Relaxed crystal structures

K2MnI4 (P21/m), relaxed in r2SCAN+U+rVV10:
{"group": "P2_1/m", "cell": {"a": 7.898, "b": 8.085, "c": 9.441, "beta": 107.64}, "sites": [["K", "2e", 0.2255, 0.25, 0.057], ["K", "2e", 0.2449, 0.25, 0.561], ["Mn", "2e", 0.7701, 0.25, 0.1947], ["I", "2e", 0.579, 0.25, 0.388], ["I", "2e", 0.5803, 0.25, 0.9036], ["I", "4f", 0.0045, 0.5059, 0.2552]]}

Cs2MnI4 (Pnma), relaxed in r2SCAN+U+rVV10:
{"group": "Pnma", "cell": {"a": 10.834, "b": 8.292, "c": 14.537}, "sites": [["Cs", "4c", 0.1215, 0.25, 0.0876], ["Cs", "4c", 0.9777, 0.25, 0.666], ["Mn", "4c", 0.2266, 0.25, 0.4232], ["I", "4c", 0.979, 0.25, 0.4013], ["I", "4c", 0.3179, 0.25, 0.5966], ["I", "8d", 0.3284, 0.9897, 0.343]]}

MnThI6 (P-31c), relaxed in r2SCAN+U+rVV10:
{"group": "P-31c", "cell": {"a": 7.389, "c": 13.945}, "sites": [["Th", "2c", "1/3", "2/3", 0.25], ["Mn", "2d", "2/3", "1/3", 0.25], ["I", "12i", 0.6692, 0.015, 0.3749]]}

MnThI6 (R-3), relaxed in r2SCAN+U+rVV10:
{"group": "R-3", "cell": {"a": 7.347, "c": 20.479}, "sites": [["Mn", "3a", 0, 0, 0], ["Th", "3b", 0, 0, 0.5], ["I", "18f", 0.3308, 0.3231, 0.0807]]}

Cs2MnI4 (I-42m), relaxed in r2SCAN+U+rVV10:
{"group": "I-42m", "cell": {"a": 8.89, "c": 8.2}, "sites": [["Mn", "2a", 0, 0, 0], ["Cs", "4c", 0, 0.5, 0], ["I", "8i", 0.1673, 0.1673, 0.2149]]}

MnThI6 (R3), relaxed in r2SCAN+U+rVV10:
{"group": "R3", "cell": {"a": 7.399, "c": 20.854}, "sites": [["Th", "3a", 0, 0, 0], ["Mn", "3a", 0, 0, 0.3327], ["I", "9b", 0.3362, 0.3492, 0.083], ["I", "9b", 0.0145, 0.3474, 0.9158]]}

CsNaMnI4 (I222), relaxed in r2SCAN+U+rVV10:
{"group": "I222", "cell": {"a": 8.919, "b": 9.196, "c": 7.613}, "sites": [["Mn", "2a", 0, 0, 0], ["Na", "2c", 0, 0, 0.5], ["Cs", "2d", 0, 0.5, 0], ["I", "8k", 0.1769, 0.1636, 0.2162]]}

MnThI6 (C2), relaxed in r2SCAN+U+rVV10:
{"group": "C2", "cell": {"a": 7.404, "b": 12.827, "c": 7.396, "beta": 109.35}, "sites": [["Th", "2a", 0, 0.8333, 0], ["Mn", "2a", 0, 0.1662, 0], ["I", "4c", 0.2423, 0.0069, 0.2521], ["I", "4c", 0.7408, 0.826, 0.2494], ["I", "4c", 0.2626, 0.665, 0.2471]]}

MnThI6 (P-31m), relaxed in r2SCAN+U+rVV10:
{"group": "P-31m", "cell": {"a": 7.319, "c": 7.28}, "sites": [["Mn", "1a", 0, 0, 0], ["Th", "1b", 0, 0, 0.5], ["I", "6k", 0.3262, 0, 0.2352]]}
